Relaxed structures from a DFT study of CH3CCHCCH2 adsorbed on Al-terminated θ-CuAl2(001)

They can include metastable forms and reference structures, such as a clean host or a free molecule. Learned potentials proposed many of the starting structures, and made any amorphous part.

A slab (Al64C5Cu24H6), relaxed in rev-vdW-DF2 with the first 48 atoms held:
99
Lattice="12.0884 0 0 0 12.0884 0 0 0 25" pbc="T T F"
Al 3.979 0.957 6
Al 10.023 0.957 6
Al 0.957 2.065 6
Al 7.001 2.065 6
Al 5.088 3.979 6
Al 11.132 3.979 6
Al 2.065 5.088 6
Al 8.11 5.088 6
Al 3.979 7.001 6
Al 10.023 7.001 6
Al 0.957 8.11 6
Al 7.001 8.11 6
Al 5.088 10.023 6
Al 11.132 10.023 6
Al 2.065 11.132 6
Al 8.11 11.132 6
Cu 0 0 7.218
Cu 6.044 0 7.218
Cu 3.022 3.022 7.218
Cu 9.066 3.022 7.218
Cu 0 6.044 7.218
Cu 6.044 6.044 7.218
Cu 3.022 9.066 7.218
Cu 9.066 9.066 7.218
Al 2.065 0.957 8.435
Al 8.11 0.957 8.435
Al 5.088 2.065 8.435
Al 11.132 2.065 8.435
Al 0.957 3.979 8.435
Al 7.001 3.979 8.435
Al 3.979 5.088 8.435
Al 10.023 5.088 8.435
Al 2.065 7.001 8.435
Al 8.11 7.001 8.435
Al 5.088 8.11 8.435
Al 11.132 8.11 8.435
Al 0.957 10.023 8.435
Al 7.001 10.023 8.435
Al 3.979 11.132 8.435
Al 10.023 11.132 8.435
Cu 0 0 9.653
Cu 6.044 0 9.653
Cu 3.022 3.022 9.653
Cu 9.066 3.022 9.653
Cu 0 6.044 9.653
Cu 6.044 6.044 9.653
Cu 3.022 9.066 9.653
Cu 9.066 9.066 9.653
Al 3.957 0.942 10.813
Al 10.025 0.959 10.844
Al 0.949 2.085 10.815
Al 6.99 2.078 10.815
Al 5.087 3.98 10.795
Al 11.151 3.971 10.816
Al 8.11 5.098 10.825
Al 10.008 6.979 10.813
Al 0.958 8.109 10.794
Al 6.98 8.115 10.817
Al 5.092 10.002 10.817
Al 11.144 10.012 10.815
Al 2.076 11.133 10.825
Al 8.109 11.132 10.839
Al 2.067 5.089 10.917
Al 3.99 7.012 10.92
Cu 6.04 0.004 12.122
Cu 3.002 3.028 12.108
Cu 9.064 3.025 12.128
Cu 0.004 6.024 12.107
Cu 6.033 6.066 12.131
Cu 3.043 9.056 12.13
Cu 9.071 9.062 12.122
Cu 0.003 12.087 12.128
Al 6.887 9.909 13.05
Al 2.085 0.949 13.12
Al 8.139 0.924 13.105
Al 5.092 2.092 13.104
Al 11.249 2.183 13.068
Al 6.962 3.957 13.108
Al 10.014 5.107 13.12
Al 8.14 6.97 13.113
Al 11.158 8.114 13.103
Al 0.935 9.984 13.108
Al 3.947 11.163 13.112
Al 9.99 11.162 13.105
Al 4.05 5.025 13.176
Al 2 7.074 13.175
Al 1.003 4.025 13.447
Al 5.038 8.062 13.457
C 2.858 5.882 14.58
C 1.833 4.856 15.075
C 4.565 7.602 15.322
C 3.619 6.653 15.576
H 2.304 4.067 15.693
H 1.043 5.326 15.694
H 6.348 8.155 16.437
H 5.104 9.402 16.418
C 5.255 8.308 16.461
H 3.374 6.418 16.629
H 4.888 7.957 17.441

A slab (Al64C5Cu24H6), relaxed in rev-vdW-DF2 with the first 48 atoms held:
99
Lattice="12.0884 0 0 0 12.0884 0 0 0 25" pbc="T T F"
Al 3.979 0.957 6
Al 10.023 0.957 6
Al 0.957 2.065 6
Al 7.001 2.065 6
Al 5.088 3.979 6
Al 11.132 3.979 6
Al 2.065 5.088 6
Al 8.11 5.088 6
Al 3.979 7.001 6
Al 10.023 7.001 6
Al 0.957 8.11 6
Al 7.001 8.11 6
Al 5.088 10.023 6
Al 11.132 10.023 6
Al 2.065 11.132 6
Al 8.11 11.132 6
Cu 0 0 7.218
Cu 6.044 0 7.218
Cu 3.022 3.022 7.218
Cu 9.066 3.022 7.218
Cu 0 6.044 7.218
Cu 6.044 6.044 7.218
Cu 3.022 9.066 7.218
Cu 9.066 9.066 7.218
Al 2.065 0.957 8.435
Al 8.11 0.957 8.435
Al 5.088 2.065 8.435
Al 11.132 2.065 8.435
Al 0.957 3.979 8.435
Al 7.001 3.979 8.435
Al 3.979 5.088 8.435
Al 10.023 5.088 8.435
Al 2.065 7.001 8.435
Al 8.11 7.001 8.435
Al 5.088 8.11 8.435
Al 11.132 8.11 8.435
Al 0.957 10.023 8.435
Al 7.001 10.023 8.435
Al 3.979 11.132 8.435
Al 10.023 11.132 8.435
Cu 0 0 9.653
Cu 6.044 0 9.653
Cu 3.022 3.022 9.653
Cu 9.066 3.022 9.653
Cu 0 6.044 9.653
Cu 6.044 6.044 9.653
Cu 3.022 9.066 9.653
Cu 9.066 9.066 9.653
Al 3.963 0.936 10.814
Al 10.004 0.94 10.803
Al 0.929 2.056 10.804
Al 6.989 2.111 10.813
Al 5.08 3.987 10.789
Al 11.121 3.989 10.843
Al 8.128 5.128 10.787
Al 10.027 6.998 10.801
Al 0.966 8.076 10.844
Al 5.12 10.001 10.784
Al 11.141 9.975 10.821
Al 2.079 11.123 10.829
Al 8.109 11.122 10.812
Al 2.087 5.108 10.851
Al 3.979 7 10.882
Al 7.003 8.074 10.969
Cu 6.056 0.069 12.1
Cu 3.002 2.992 12.117
Cu 9.06 3.067 12.124
Cu 6.029 6.044 12.072
Cu 3 9.065 12.12
Cu 0.001 12.046 12.12
Cu 0.061 6.018 12.17
Cu 9.042 9.01 12.172
Al 0.829 3.802 13.019
Al 2.132 0.85 13.086
Al 8.167 0.95 13.084
Al 5.137 2.138 13.093
Al 7.007 4.035 13.122
Al 9.864 5.299 13.062
Al 0.87 9.929 13.1
Al 6.963 10.091 13.078
Al 4.044 11.115 13.142
Al 9.986 11.139 13.094
Al 11.068 1.989 13.151
Al 4.147 4.898 13.241
Al 2.164 6.993 13.22
Al 11.104 8.049 13.172
Al 5.031 8.282 13.209
Al 7.874 7.052 13.586
C 3.152 5.96 14.684
C 5.37 7.241 14.843
H 1.325 4.809 15.181
C 4.434 6.337 15.302
C 6.771 7.305 15.325
C 2.231 5.228 15.66
H 7.056 8.3 15.707
H 7.032 6.539 16.078
H 2.743 4.39 16.166
H 4.685 5.757 16.212
H 1.866 5.915 16.444
